Relaxed structures: P-3m1 CaCd2As2(0001) on P63/mmc MoSe2(0001)

4 cells of CaCd2As2(0001) on 7 of MoSe2(0001), with [2-1-10] along [5-4-10]; the film is strained by −0.4% and −0.4% in the plane and +0.3% along its normal. The learned potential PET-MAD placed the film on the substrate, for up to three pairs of terminations. DFT then relaxed up to 6 Å on each side of the interface, with the rest of the substrate held and the rest of the film rigid, and the same atoms of each slab alone.

The interface (32 As, 16 Ca, 32 Cd, 28 Mo and 56 Se atoms), relaxed in r2SCAN+rVV10:
164
Lattice="-1.655 8.5995 0 -6.6199 -5.733 0 0 0 67.2" pbc="T T F"
Se -6.615 -1.911 7.485
Se -3.305 -1.911 7.485
Se -4.96 0.955 7.485
Se -1.65 0.955 7.485
Se -6.615 3.822 7.485
Se -3.305 3.822 7.485
Se -1.65 6.688 7.485
Mo -6.617 -3.823 9.14
Mo -4.962 -0.956 9.14
Mo -1.652 -0.956 9.14
Mo -6.617 1.91 9.14
Mo -3.307 1.91 9.14
Mo -4.962 4.777 9.14
Mo -1.652 4.777 9.14
Se -6.617 -1.912 10.789
Se -3.307 -1.912 10.789
Se -4.962 0.954 10.789
Se -1.653 0.954 10.789
Se -6.617 3.821 10.789
Se -3.308 3.821 10.789
Se -1.653 6.687 10.789
Se -6.62 -3.822 14.074
Se -4.965 -0.955 14.074
Se -1.655 -0.956 14.074
Se -6.62 1.911 14.074
Se -3.31 1.911 14.074
Se -4.965 4.777 14.074
Se -1.655 4.777 14.074
Mo -6.62 -1.911 15.733
Mo -3.31 -1.911 15.733
Mo -4.965 0.956 15.733
Mo -1.655 0.955 15.733
Mo -6.62 3.822 15.733
Mo -3.31 3.822 15.733
Mo -1.655 6.689 15.733
Se -6.62 -3.822 17.392
Se -4.965 -0.955 17.392
Se -1.655 -0.956 17.392
Se -6.62 1.911 17.392
Se -3.31 1.911 17.392
Se -4.965 4.777 17.392
Se -1.655 4.777 17.392
Se -6.62 -1.911 20.637
Se -3.31 -1.911 20.637
Se -4.965 0.956 20.637
Se -1.655 0.955 20.637
Se -6.62 3.822 20.637
Se -3.31 3.822 20.637
Se -1.655 6.689 20.637
Mo -6.62 -3.822 22.296
Mo -4.965 -0.955 22.296
Mo -1.655 -0.956 22.296
Mo -6.62 1.911 22.296
Mo -3.31 1.911 22.296
Mo -4.965 4.777 22.296
Mo -1.655 4.777 22.296
Se -6.62 -1.911 23.955
Se -3.31 -1.911 23.955
Se -4.965 0.956 23.955
Se -1.655 0.955 23.955
Se -6.62 3.822 23.955
Se -3.31 3.822 23.955
Se -1.655 6.689 23.955
Se -6.625 -3.825 27.176
Se -4.965 -0.963 27.159
Se -1.661 -0.956 27.168
Se -6.631 1.906 27.158
Se -3.313 1.914 27.158
Se -4.972 4.772 27.167
Se -1.656 4.774 27.167
Mo -6.618 -1.907 28.825
Mo -3.313 -1.916 28.821
Mo -4.97 0.952 28.806
Mo -1.671 0.954 28.825
Mo -6.622 3.808 28.825
Mo -3.316 3.821 28.821
Mo -1.662 6.683 28.821
Se -6.625 -3.825 30.473
Se -1.662 -0.954 30.487
Se -4.957 -0.948 30.473
Se -6.622 1.892 30.473
Se -3.33 1.915 30.473
Se -4.973 4.77 30.487
Se -1.655 4.775 30.487
Cd -6.627 -3.83 33.38
Cd -3.325 -0.958 33.438
Cd -7.446 0.473 33.437
Cd -4.144 3.328 33.438
As -5.811 -1.452 34.138
As -2.479 1.416 34.137
As -6.627 2.868 34.135
As -3.318 5.723 34.093
Ca -4.149 -3.347 35.893
Ca -0.828 -0.477 35.892
Ca -4.97 0.951 35.893
Ca -1.659 3.812 35.892
As -6.623 -3.821 37.592
As -3.312 -0.954 37.586
As -7.451 0.479 37.586
As -4.141 3.346 37.586
Cd -5.797 -1.436 38.513
Cd -2.487 1.431 38.513
Cd -6.624 2.864 38.513
Cd -3.314 5.73 38.513
Cd -6.624 -3.825 40.426
Cd -3.314 -0.958 40.426
Cd -7.452 0.475 40.426
Cd -4.142 3.342 40.426
As -5.797 -1.436 41.366
As -2.487 1.431 41.366
As -6.624 2.864 41.366
As -3.314 5.73 41.366
Ca -4.142 -3.347 43.058
Ca -0.832 -0.48 43.058
Ca -4.969 0.953 43.058
Ca -1.66 3.819 43.058
As -6.624 -3.825 44.75
As -3.314 -0.958 44.75
As -7.452 0.475 44.75
As -4.142 3.342 44.75
Cd -5.797 -1.436 45.69
Cd -2.487 1.431 45.69
Cd -6.624 2.864 45.69
Cd -3.314 5.73 45.69
Cd -6.624 -3.825 47.603
Cd -3.314 -0.958 47.603
Cd -7.452 0.475 47.603
Cd -4.142 3.342 47.603
As -5.797 -1.436 48.543
As -2.487 1.431 48.543
As -6.624 2.864 48.543
As -3.314 5.73 48.543
Ca -4.142 -3.347 50.235
Ca -0.832 -0.48 50.235
Ca -4.969 0.953 50.235
Ca -1.66 3.819 50.235
As -6.624 -3.825 51.927
As -3.314 -0.958 51.927
As -7.452 0.475 51.927
As -4.142 3.342 51.927
Cd -5.797 -1.436 52.868
Cd -2.487 1.431 52.868
Cd -6.624 2.864 52.868
Cd -3.314 5.73 52.868
Cd -6.624 -3.825 54.78
Cd -3.314 -0.958 54.78
Cd -7.452 0.475 54.78
Cd -4.142 3.342 54.78
As -5.797 -1.436 55.695
As -2.487 1.431 55.695
As -6.625 2.864 55.695
As -3.315 5.731 55.695
Ca -4.139 -3.344 57.382
Ca -0.829 -0.477 57.382
Ca -4.967 0.956 57.382
Ca -1.657 3.822 57.382
As -6.626 -3.824 59.191
As -3.316 -0.957 59.191
As -7.454 0.476 59.191
As -4.144 3.342 59.191
Cd -5.797 -1.435 59.77
Cd -2.487 1.432 59.77
Cd -6.625 2.865 59.77
Cd -3.315 5.731 59.77

The strained slab of P-3m1 CaCd2As2(0001) alone (32 As, 16 Ca and 32 Cd atoms), relaxed in r2SCAN+rVV10:
80
Lattice="-1.655 8.5995 0 -6.6199 -5.733 0 0 0 40.32" pbc="T T F"
Cd -6.628 -3.827 7.036
Cd -3.319 -0.956 7.036
Cd -7.459 0.471 7.035
Cd -4.149 3.338 7.035
As -5.801 -1.437 7.616
As -2.492 1.431 7.618
As -6.63 2.859 7.617
As -3.324 5.726 7.615
Ca -4.146 -3.35 9.427
Ca -0.834 -0.484 9.427
Ca -4.973 0.951 9.427
Ca -1.663 3.815 9.423
As -6.625 -3.827 11.114
As -3.315 -0.961 11.115
As -7.452 0.473 11.114
As -4.142 3.34 11.114
Cd -5.794 -1.438 12.029
Cd -2.484 1.428 12.029
Cd -6.622 2.862 12.029
Cd -3.312 5.728 12.029
Cd -6.622 -3.827 13.941
Cd -3.312 -0.96 13.941
Cd -7.449 0.473 13.941
Cd -4.139 3.339 13.941
As -5.794 -1.438 14.882
As -2.484 1.428 14.882
As -6.622 2.862 14.882
As -3.312 5.728 14.882
Ca -4.139 -3.349 16.574
Ca -0.83 -0.483 16.574
Ca -4.967 0.951 16.574
Ca -1.657 3.817 16.574
As -6.622 -3.827 18.265
As -3.312 -0.96 18.265
As -7.449 0.473 18.265
As -4.139 3.339 18.265
Cd -5.794 -1.438 19.206
Cd -2.484 1.428 19.206
Cd -6.622 2.862 19.206
Cd -3.312 5.728 19.206
Cd -6.622 -3.827 21.119
Cd -3.312 -0.96 21.119
Cd -7.449 0.473 21.119
Cd -4.139 3.339 21.119
As -5.794 -1.438 22.059
As -2.484 1.428 22.059
As -6.622 2.862 22.059
As -3.312 5.728 22.059
Ca -4.139 -3.349 23.751
Ca -0.83 -0.483 23.751
Ca -4.967 0.951 23.751
Ca -1.657 3.817 23.751
As -6.622 -3.827 25.443
As -3.312 -0.96 25.443
As -7.449 0.473 25.443
As -4.139 3.339 25.443
Cd -5.794 -1.438 26.383
Cd -2.484 1.428 26.383
Cd -6.622 2.862 26.383
Cd -3.312 5.728 26.383
Cd -6.622 -3.827 28.296
Cd -3.312 -0.96 28.296
Cd -7.449 0.473 28.296
Cd -4.139 3.339 28.296
As -5.795 -1.438 29.211
As -2.485 1.428 29.211
As -6.622 2.862 29.211
As -3.312 5.728 29.211
Ca -4.137 -3.346 30.898
Ca -0.827 -0.48 30.898
Ca -4.964 0.954 30.898
Ca -1.654 3.82 30.898
As -6.624 -3.826 32.707
As -3.314 -0.959 32.707
As -7.451 0.474 32.707
As -4.141 3.34 32.707
Cd -5.795 -1.437 33.285
Cd -2.485 1.429 33.285
Cd -6.622 2.863 33.285
Cd -3.312 5.729 33.285
